Relaxed structures: P4/mbm RbAlF4(001) on P21/c La2SiO5(100)

2 cells of RbAlF4(001) on 1 of La2SiO5(100), with [1-10] along [001]; the film is strained by +4.5% and −2.3% in the plane and −0.5% along its normal. The learned potential PET-MAD placed the film on the substrate, for up to three pairs of terminations. DFT then relaxed up to 6 Å on each side of the interface, with the rest of the substrate held and the rest of the film rigid, and the same atoms of each slab alone.

The interface (12 Al, 48 F, 24 La, 60 O, 12 Rb and 12 Si atoms), relaxed in r2SCAN+rVV10:
168
Lattice="7.0117 0 0 0 7.5015 0 0 0 57.6" pbc="T T F"
O 5.381 4.184 6.842
O 1.875 7.061 6.84
O 6.694 1.685 6.892
O 3.188 2.057 6.882
La 3.077 4.416 6.861
La 6.583 6.833 6.859
Si 2.995 0.573 7.472
Si 6.502 3.172 7.477
O 0.812 4.177 7.509
O 4.316 7.069 7.509
O 2.751 0.82 9.115
O 6.256 2.931 9.12
O 3.131 4.634 9.112
O 6.638 6.611 9.111
La 0.793 4.695 9.995
La 4.298 6.557 9.994
La 0.518 1.007 10.238
La 4.025 2.742 10.242
O 5.261 0.927 11.123
O 1.755 2.817 11.125
O 5.526 4.762 11.193
O 2.02 6.491 11.192
O 0.614 0.531 12.705
O 4.12 3.22 12.705
Si 5.333 4.335 12.756
Si 1.827 6.917 12.756
O 3.093 0.281 13.334
O 6.598 3.47 13.334
La 5.428 1.155 13.551
La 1.922 2.596 13.551
O 1.589 5.646 13.711
O 5.095 5.607 13.711
O 0.286 1.856 15.342
O 3.792 1.895 15.342
La 6.964 4.905 15.501
La 3.458 6.347 15.501
O 2.288 4.032 15.719
O 5.793 7.221 15.719
Si 0.047 0.585 16.297
Si 3.553 3.166 16.297
O 4.766 4.281 16.348
O 1.26 6.971 16.348
O 6.862 0.994 17.873
O 3.356 2.757 17.873
O 0.116 4.699 17.929
O 3.622 6.553 17.929
La 4.862 4.686 18.822
La 1.357 6.566 18.822
La 4.567 0.935 19.025
La 1.062 2.816 19.025
O 2.303 0.948 19.917
O 5.808 2.802 19.917
O 2.568 4.744 19.973
O 6.074 6.508 19.973
O 4.664 0.531 21.499
O 1.158 3.22 21.499
Si 2.371 4.335 21.55
Si 5.877 6.917 21.55
O 0.131 0.281 22.128
O 3.637 3.47 22.128
La 2.466 1.155 22.345
La 5.972 2.596 22.345
O 2.132 5.607 22.505
O 5.638 5.646 22.505
O 0.83 1.895 24.136
O 4.335 1.856 24.136
La 4.002 4.905 24.295
La 0.496 6.347 24.295
O 6.337 4.032 24.513
O 2.831 7.221 24.513
Si 4.097 0.585 25.091
Si 0.591 3.166 25.091
O 1.804 4.281 25.142
O 5.31 6.971 25.142
O 3.91 1.014 26.66
O 0.391 2.744 26.664
O 4.181 4.642 26.742
O 0.668 6.565 26.73
La 1.911 4.722 27.602
La 5.413 6.502 27.577
La 1.594 0.947 27.866
La 5.12 2.774 27.908
O 3.147 6.654 28.636
O 6.66 4.606 28.747
O 6.324 0.852 28.774
O 2.818 2.831 28.763
Si 2.956 6.864 30.262
O 1.641 0.365 30.373
O 5.137 3.319 30.417
Si 6.474 4.306 30.366
O 4.107 0.32 30.91
O 0.582 3.259 30.947
O 2.768 5.386 30.876
La 2.868 3.046 31.046
La 6.393 0.554 31.092
O 6.344 5.723 31.117
Rb 2.565 6.887 33.316
Rb 6.063 3.448 33.36
F 0.513 1.158 33.963
F 4.484 1.276 34.002
F 3.953 4.791 34.119
F 1.075 4.873 34.128
F 2.499 1.458 35.486
F 6.014 5.203 35.531
Al 0.741 1.197 35.747
F 3.998 6.824 35.737
Al 4.265 1.215 35.757
F 0.48 3.057 35.81
Al 4.247 4.947 35.83
Al 0.772 4.955 35.83
F 1.024 6.83 35.793
F 4.539 3.07 35.894
F 6.01 0.901 35.996
F 2.509 4.678 36.204
F 0.935 1.224 37.5
F 4.061 1.186 37.504
F 0.518 4.993 37.559
F 4.489 5.039 37.56
Rb 2.501 3.11 38.895
Rb 6.007 3.11 38.894
Rb 2.501 6.86 38.894
Rb 6.007 6.861 38.895
F 0.752 1.235 40.237
F 4.254 1.235 40.238
F 0.748 4.986 40.238
F 4.258 4.986 40.237
F 6.008 0.859 41.992
Al 0.75 1.236 41.994
Al 4.256 1.236 41.994
F 2.504 1.613 41.997
F 0.411 3.113 41.995
F 4.592 3.109 41.994
F 2.502 4.61 41.992
Al 0.75 4.986 41.994
Al 4.256 4.986 41.994
F 6.01 5.364 41.997
F 1.086 6.86 41.994
F 3.917 6.864 41.995
F 0.748 1.234 43.751
F 4.256 1.235 43.751
F 0.751 4.986 43.751
F 4.254 4.985 43.751
Rb 2.501 3.11 45.095
Rb 6.007 3.11 45.095
Rb 2.501 6.86 45.095
Rb 6.007 6.861 45.095
F 0.747 1.232 46.467
F 4.251 1.239 46.467
F 0.745 4.99 46.467
F 4.253 4.983 46.467
F 6.003 0.887 48.226
Al 0.745 1.236 48.225
Al 4.25 1.234 48.225
F 2.497 1.581 48.228
F 0.455 3.11 48.212
F 4.534 3.11 48.221
F 2.497 4.638 48.226
Al 0.744 4.985 48.225
Al 4.25 4.986 48.225
F 6.003 5.331 48.228
F 1.028 6.86 48.221
F 3.961 6.861 48.212
F 0.743 1.24 49.987
F 4.252 1.231 49.987
F 0.746 4.982 49.987
F 4.249 4.99 49.987
Rb 2.502 3.111 50.731
Rb 6.008 6.862 50.731

The strained slab of P4/mbm RbAlF4(001) alone (12 Al, 48 F and 12 Rb atoms), relaxed in r2SCAN+rVV10:
72
Lattice="7.0117 0 0 0 7.5015 0 0 0 30.72" pbc="T T F"
Rb 6.002 3.181 6.627
Rb 2.496 6.933 6.628
F 0.568 1.156 7.399
F 4.424 1.156 7.399
F 0.917 4.907 7.399
F 4.075 4.908 7.399
F 2.496 1.466 8.947
F 6.002 5.218 8.949
Al 0.737 1.187 9.147
Al 4.255 1.187 9.147
Al 0.75 4.938 9.147
Al 4.243 4.938 9.147
F 0.445 3.058 9.154
F 4.548 3.058 9.155
F 1.042 6.809 9.155
F 3.95 6.809 9.154
F 6.002 0.871 9.37
F 2.496 4.622 9.367
F 0.896 1.217 10.897
F 4.096 1.217 10.897
F 0.592 4.967 10.897
F 4.4 4.967 10.897
Rb 2.496 3.09 12.262
Rb 6.002 3.09 12.262
Rb 2.497 6.84 12.262
Rb 6.002 6.84 12.262
F 0.747 1.215 13.605
F 4.249 1.215 13.605
F 0.744 4.966 13.605
F 4.253 4.966 13.605
F 6.003 0.839 15.359
Al 0.745 1.215 15.362
Al 4.251 1.216 15.362
F 2.499 1.593 15.364
F 0.406 3.093 15.362
F 4.587 3.089 15.362
F 2.497 4.59 15.359
Al 0.745 4.966 15.362
Al 4.251 4.966 15.362
F 6.005 5.343 15.364
F 1.081 6.84 15.362
F 3.912 6.844 15.362
F 0.743 1.214 17.119
F 4.252 1.215 17.119
F 0.746 4.966 17.119
F 4.249 4.965 17.119
Rb 2.496 3.09 18.462
Rb 6.002 3.09 18.462
Rb 2.497 6.84 18.462
Rb 6.002 6.84 18.462
F 0.743 1.212 19.834
F 4.246 1.219 19.835
F 0.74 4.97 19.835
F 4.248 4.962 19.834
F 5.998 0.867 21.594
Al 0.74 1.216 21.593
Al 4.245 1.214 21.593
F 2.492 1.56 21.596
F 0.45 3.09 21.58
F 4.529 3.089 21.588
F 2.492 4.618 21.594
Al 0.739 4.964 21.593
Al 4.246 4.966 21.593
F 5.998 5.311 21.596
F 1.024 6.84 21.588
F 3.956 6.84 21.58
F 0.739 1.219 23.355
F 4.247 1.211 23.355
F 0.742 4.962 23.355
F 4.244 4.97 23.355
Rb 2.497 3.091 24.099
Rb 6.003 6.841 24.099
